Relaxed structures from a DFT study of Si on Hf's site next to interstitial Cu in HfO2 (P21/c)

They can include metastable forms, forms that only their symmetry keeps from distorting, and reference structures, such as a clean host or a free molecule. Many lattices were held, and may come from another functional. Learned potentials proposed many of the starting structures, and made any amorphous part.

A supercell with the defect (1 Cu, 31 Hf, 64 O and 1 Si atoms, charge -1), relaxed in r2SCAN:
97
Lattice="1.7293 0 -10.4475 9.3624 0 5.2101 -5.1136 -10.3633 0.0068" pbc="T T T"
O -1.351 -8.575 -9.607
Hf 0.404 -2.373 -9.349
Hf -2.492 -10.122 -8.905
O 4.419 -0.739 -8.733
O -0.762 -6.01 -8.638
O 1.045 -3.826 -7.93
O 0.708 -8.731 -7.666
O 1.596 -6.428 -7.726
O 1.556 -1.333 -7.727
O -1.827 -9.573 -6.978
O 3.386 -4.284 -7.035
Hf 5.092 -5.402 -6.767
Hf -0.039 -5.399 -6.746
Hf 5.101 -0.207 -6.722
Hf 2.138 -7.957 -6.302
Hf 2.188 -2.804 -6.305
Hf 7.297 -2.842 -6.313
O -1.2 -6.927 -6.026
O 3.892 -6.871 -6.029
O 3.878 -1.704 -6.019
O 0.632 -9.135 -5.254
O 5.743 -9.1 -5.331
O 0.602 -3.924 -5.322
O 5.728 -3.926 -5.342
O 1.106 -6.442 -5.112
O 6.212 -6.425 -5.124
O 1.102 -1.262 -5.107
O 6.229 -1.254 -5.104
O 2.962 -8.668 -4.469
O -2.187 -8.641 -4.394
O 2.928 -3.472 -4.416
O 8.038 -3.443 -4.385
Hf 4.647 -7.545 -4.16
Hf -0.465 -2.379 -4.15
Hf 4.663 -2.368 -4.159
Hf -0.456 -7.577 -4.128
Hf 1.763 -10.156 -3.705
Hf -3.37 -10.144 -3.689
Hf 1.752 -4.963 -3.693
Hf 6.862 -4.964 -3.694
O 3.459 -6.068 -3.417
O -1.613 -6.049 -3.42
O 3.461 -0.879 -3.428
O 8.621 -0.857 -3.432
O 0.216 -9.046 -2.752
O 5.282 -9.015 -2.734
O 0.184 -3.848 -2.732
O 5.286 -3.846 -2.735
O 5.817 -1.336 -2.578
O 0.68 -6.533 -2.5
O 5.79 -6.52 -2.514
O 0.665 -1.348 -2.486
O -2.654 -9.511 -1.801
O 2.509 -9.492 -1.808
O 7.59 -4.362 -1.786
O 2.491 -4.331 -1.801
Hf 4.217 -0.239 -1.56
Hf -0.885 -5.396 -1.52
Hf 4.219 -5.425 -1.528
Hf 9.341 -0.213 -1.539
Hf 1.294 -8.01 -1.095
Hf 6.444 -8.004 -1.099
Hf 1.325 -2.817 -1.081
Hf 6.412 -2.788 -1.118
O 3.042 -6.903 -0.791
O -2.123 -6.813 -0.786
O 2.941 -1.691 -0.819
O 8.168 -1.736 -0.836
O -0.44 -8.913 -0.351
O 4.874 -9.111 -0.113
O 4.865 -4 -0.117
O -0.265 -3.917 -0.099
O 5.24 -1.445 -0.119
O 5.386 -6.465 0.097
O 0.269 -6.413 0.109
O 0.241 -1.248 0.132
O 2.135 -8.665 0.799
O 2.058 -3.437 0.821
O 7.157 -3.405 0.819
Hf -1.311 -7.51 1.107
Hf 3.84 -7.529 1.086
Hf 3.817 -2.418 1.064
Cu -0.605 -10.144 1.252
Hf 0.894 -4.956 1.534
Hf 6.023 -4.972 1.503
Si 1.502 -9.938 1.703
O 2.613 -6.063 1.799
O 7.847 -0.72 1.767
O 4.437 -9.018 2.502
O 4.445 -3.967 2.455
O 4.949 -6.532 2.707
O 4.674 -1.587 2.85
O 1.724 -9.391 3.325
O 6.776 -4.297 3.391
Hf 8.546 -0.221 3.748
Hf 5.596 -7.975 4.137
O 7.285 -1.688 4.386

A supercell with the defect (1 Cu, 31 Hf, 64 O and 1 Si atoms, charge -1), relaxed in HSE06:
97
Lattice="1.7293 0 -10.4475 9.3624 0 5.2101 -5.1136 -10.3633 0.0068" pbc="T T T"
O -1.337 -8.593 -9.623
Hf 0.398 -2.372 -9.35
Hf -2.489 -10.122 -8.904
O 4.399 -0.768 -8.708
O -0.772 -6.026 -8.621
O 1.055 -3.824 -7.939
O 0.73 -8.741 -7.677
O 1.585 -6.422 -7.717
O 1.544 -1.33 -7.718
O 3.395 -4.267 -7.051
O -1.819 -9.556 -6.994
Hf 5.087 -5.401 -6.765
Hf -0.045 -5.398 -6.746
Hf 5.093 -0.21 -6.722
Hf 2.142 -7.959 -6.304
Hf 2.191 -2.804 -6.306
Hf 7.298 -2.839 -6.316
O -1.208 -6.911 -6.01
O 3.88 -6.855 -6.011
O 3.866 -1.688 -6
O 0.642 -9.133 -5.261
O 5.758 -9.097 -5.339
O 0.613 -3.921 -5.33
O 5.738 -3.924 -5.349
O 1.098 -6.446 -5.106
O 6.201 -6.426 -5.115
O 1.092 -1.265 -5.1
O 6.216 -1.255 -5.098
O 2.973 -8.685 -4.489
O -2.175 -8.658 -4.412
O 2.939 -3.488 -4.435
O 8.046 -3.457 -4.404
Hf 4.641 -7.545 -4.161
Hf -0.465 -2.379 -4.152
Hf 4.659 -2.367 -4.158
Hf -0.46 -7.577 -4.128
Hf 1.765 -10.155 -3.706
Hf -3.367 -10.143 -3.69
Hf 1.758 -4.963 -3.694
Hf 6.866 -4.962 -3.694
O -1.625 -6.066 -3.401
O 3.449 -6.085 -3.4
O 3.451 -0.896 -3.41
O 8.608 -0.873 -3.416
O 0.225 -9.047 -2.76
O 5.29 -9.015 -2.741
O 0.195 -3.852 -2.741
O 5.296 -3.846 -2.741
O 5.808 -1.332 -2.574
O 0.67 -6.531 -2.49
O 5.78 -6.517 -2.506
O 0.661 -1.348 -2.475
O -2.641 -9.493 -1.82
O 2.518 -9.474 -1.825
O 2.504 -4.312 -1.821
O 7.601 -4.343 -1.804
Hf 4.211 -0.24 -1.562
Hf -0.892 -5.396 -1.518
Hf 4.214 -5.427 -1.527
Hf 9.334 -0.213 -1.539
Hf 1.297 -8.009 -1.095
Hf 6.447 -8.003 -1.098
Hf 1.329 -2.818 -1.082
Hf 6.411 -2.787 -1.115
O 3.032 -6.885 -0.772
O -2.134 -6.795 -0.767
O 2.921 -1.669 -0.798
O 8.155 -1.72 -0.819
O -0.432 -8.904 -0.36
O 4.885 -9.111 -0.12
O 4.877 -4.007 -0.121
O -0.256 -3.914 -0.107
O 5.218 -1.461 -0.124
O 5.378 -6.47 0.106
O 0.256 -6.412 0.12
O 0.227 -1.248 0.14
O 2.153 -8.674 0.785
O 2.068 -3.461 0.799
O 7.167 -3.419 0.804
Hf -1.315 -7.512 1.109
Hf 3.837 -7.526 1.089
Hf 3.806 -2.422 1.065
Cu -0.604 -10.164 1.235
Hf 0.895 -4.957 1.536
Hf 6.026 -4.972 1.505
Si 1.515 -9.941 1.697
O 2.604 -6.075 1.818
O 7.86 -0.723 1.78
O 4.454 -3.969 2.45
O 4.453 -9.018 2.495
O 4.937 -6.53 2.717
O 4.661 -1.586 2.854
O 1.745 -9.373 3.311
O 6.784 -4.28 3.375
Hf 8.544 -0.22 3.749
Hf 5.603 -7.975 4.137
O 7.275 -1.674 4.398

A supercell with the defect (1 Cu, 31 Hf, 64 O and 1 Si atoms, charge -1), relaxed in PBEsol:
97
Lattice="1.7293 0 -10.4475 9.3624 0 5.2101 -5.1136 -10.3633 0.0068" pbc="T T T"
O -1.351 -8.571 -9.606
Hf 0.408 -2.368 -9.349
Hf -2.498 -10.115 -8.907
O 4.418 -0.739 -8.734
O -0.763 -6.008 -8.639
O 1.047 -3.824 -7.929
O 0.715 -8.731 -7.666
O 1.598 -6.427 -7.729
O 1.558 -1.332 -7.729
O -1.822 -9.572 -6.982
O 3.389 -4.284 -7.035
Hf 5.096 -5.406 -6.767
Hf -0.034 -5.404 -6.746
Hf 5.106 -0.211 -6.719
Hf 2.139 -7.96 -6.298
Hf 2.188 -2.808 -6.305
Hf 7.299 -2.849 -6.312
O -1.201 -6.927 -6.024
O 3.892 -6.872 -6.029
O 3.877 -1.702 -6.018
O 0.632 -9.134 -5.252
O 5.74 -9.099 -5.329
O 0.605 -3.925 -5.32
O 5.729 -3.927 -5.34
O 1.107 -6.439 -5.113
O 6.213 -6.423 -5.125
O 1.104 -1.261 -5.109
O 6.23 -1.252 -5.105
O 2.962 -8.662 -4.463
O -2.185 -8.641 -4.395
O 2.931 -3.47 -4.417
O 8.04 -3.441 -4.383
Hf 4.65 -7.538 -4.158
Hf -0.462 -2.377 -4.151
Hf 4.666 -2.362 -4.158
Hf -0.453 -7.572 -4.127
Hf 1.763 -10.151 -3.704
Hf -3.372 -10.14 -3.688
Hf 1.751 -4.957 -3.693
Hf 6.86 -4.959 -3.695
O -1.616 -6.051 -3.417
O 3.459 -6.065 -3.416
O 3.46 -0.879 -3.426
O 8.622 -0.853 -3.432
O 0.217 -9.045 -2.749
O 5.282 -9.013 -2.73
O 0.185 -3.847 -2.729
O 5.287 -3.845 -2.733
O 5.819 -1.337 -2.58
O 0.681 -6.534 -2.503
O 5.79 -6.521 -2.515
O 0.665 -1.349 -2.488
O -2.653 -9.513 -1.8
O 2.51 -9.496 -1.805
O 7.593 -4.367 -1.788
O 2.494 -4.331 -1.801
Hf 4.222 -0.244 -1.557
Hf -0.88 -5.401 -1.52
Hf 4.221 -5.43 -1.526
Hf 9.344 -0.218 -1.537
Hf 1.293 -8.015 -1.096
Hf 6.443 -8.008 -1.098
Hf 1.325 -2.82 -1.08
Hf 6.414 -2.795 -1.122
O 3.038 -6.905 -0.79
O -2.124 -6.815 -0.786
O 2.946 -1.691 -0.816
O 8.172 -1.741 -0.839
O -0.441 -8.916 -0.346
O 4.872 -9.112 -0.109
O 4.868 -3.998 -0.115
O -0.262 -3.916 -0.096
O 5.255 -1.441 -0.119
O 5.382 -6.465 0.096
O 0.27 -6.41 0.106
O 0.244 -1.245 0.13
O 2.122 -8.665 0.798
O 2.064 -3.434 0.82
O 7.163 -3.411 0.813
Hf -1.307 -7.5 1.107
Hf 3.836 -7.53 1.087
Hf 3.826 -2.411 1.062
Cu -0.66 -10.134 1.25
Hf 6.021 -4.97 1.502
Hf 0.894 -4.948 1.533
Si 1.47 -9.951 1.7
O 2.613 -6.061 1.799
O 7.837 -0.731 1.77
O 4.432 -9.02 2.504
O 4.448 -3.962 2.458
O 4.948 -6.534 2.705
O 4.682 -1.584 2.85
O 1.711 -9.401 3.334
O 6.779 -4.299 3.39
Hf 8.543 -0.224 3.745
Hf 5.594 -7.98 4.137
O 7.287 -1.693 4.389

A supercell with the defect (1 Cu, 31 Hf, 64 O and 1 Si atoms, charge -1), relaxed in RPBE:
97
Lattice="1.7293 0 -10.4475 9.3624 0 5.2101 -5.1136 -10.3633 0.0068" pbc="T T T"
O -1.368 -8.552 -9.577
Hf 0.409 -2.374 -9.348
Hf -2.503 -10.122 -8.901
O -0.741 -5.979 -8.667
O 4.406 -0.752 -8.741
O 1.031 -3.826 -7.918
O 0.682 -8.718 -7.651
O 1.616 -6.436 -7.736
O 1.57 -1.34 -7.734
O 3.37 -4.313 -7.002
O -1.843 -9.603 -6.946
Hf 5.098 -5.404 -6.766
Hf -0.033 -5.4 -6.745
Hf 5.11 -0.212 -6.721
Hf 2.136 -7.959 -6.3
Hf 2.184 -2.805 -6.301
Hf 7.296 -2.841 -6.312
O 3.915 -6.907 -6.062
O -1.183 -6.953 -6.049
O 3.899 -1.736 -6.045
O 5.722 -9.105 -5.321
O 0.588 -3.929 -5.31
O 5.715 -3.931 -5.333
O 0.619 -9.142 -5.246
O 1.121 -6.435 -5.119
O 6.228 -6.421 -5.131
O 1.116 -1.258 -5.112
O 6.246 -1.253 -5.114
O -2.208 -8.607 -4.358
O 2.941 -8.634 -4.433
O 2.907 -3.439 -4.38
O 8.016 -3.41 -4.349
Hf 4.652 -7.543 -4.159
Hf 4.666 -2.369 -4.158
Hf -0.452 -7.576 -4.128
Hf -0.468 -2.378 -4.148
Hf 1.765 -10.158 -3.704
Hf -3.373 -10.144 -3.685
Hf 1.746 -4.961 -3.69
Hf 6.859 -4.964 -3.693
O 3.483 -0.846 -3.459
O 8.648 -0.82 -3.465
O -1.59 -6.015 -3.449
O 3.48 -6.034 -3.448
O 0.209 -9.046 -2.748
O 5.267 -9.011 -2.721
O 0.171 -3.84 -2.719
O 5.271 -3.846 -2.725
O 5.833 -1.346 -2.586
O 0.696 -6.538 -2.509
O 5.805 -6.527 -2.523
O 0.67 -1.348 -2.498
O -2.674 -9.545 -1.768
O 2.49 -9.532 -1.773
O 2.47 -4.364 -1.766
O 7.568 -4.4 -1.75
Hf 4.231 -0.237 -1.562
Hf -0.877 -5.396 -1.52
Hf 4.224 -5.424 -1.529
Hf 9.347 -0.215 -1.536
Hf 1.298 -8.013 -1.096
Hf 6.444 -8.005 -1.096
Hf 1.324 -2.815 -1.077
Hf 6.416 -2.791 -1.121
O 8.196 -1.775 -0.872
O 2.98 -1.727 -0.853
O 3.064 -6.937 -0.824
O -2.113 -6.832 -0.81
O -0.454 -8.901 -0.36
O 4.859 -9.114 -0.101
O 4.852 -3.994 -0.11
O -0.276 -3.919 -0.088
O 5.285 -1.417 -0.108
O 5.397 -6.457 0.089
O 0.288 -6.406 0.099
O 0.259 -1.245 0.122
O 2.1 -8.637 0.829
O 7.137 -3.378 0.848
O 2.046 -3.403 0.851
Hf -1.301 -7.502 1.106
Hf 3.841 -7.533 1.085
Hf 3.836 -2.414 1.062
Cu -0.668 -10.132 1.239
Hf 6.022 -4.972 1.506
Hf 0.897 -4.949 1.532
Si 1.457 -9.943 1.703
O 7.831 -0.713 1.74
O 2.634 -6.032 1.766
O 4.416 -9.015 2.513
O 4.436 -3.952 2.467
O 4.966 -6.535 2.699
O 4.724 -1.561 2.831
O 1.684 -9.433 3.354
O 6.762 -4.321 3.42
Hf 8.538 -0.223 3.741
Hf 5.592 -7.98 4.141
O 7.302 -1.716 4.364
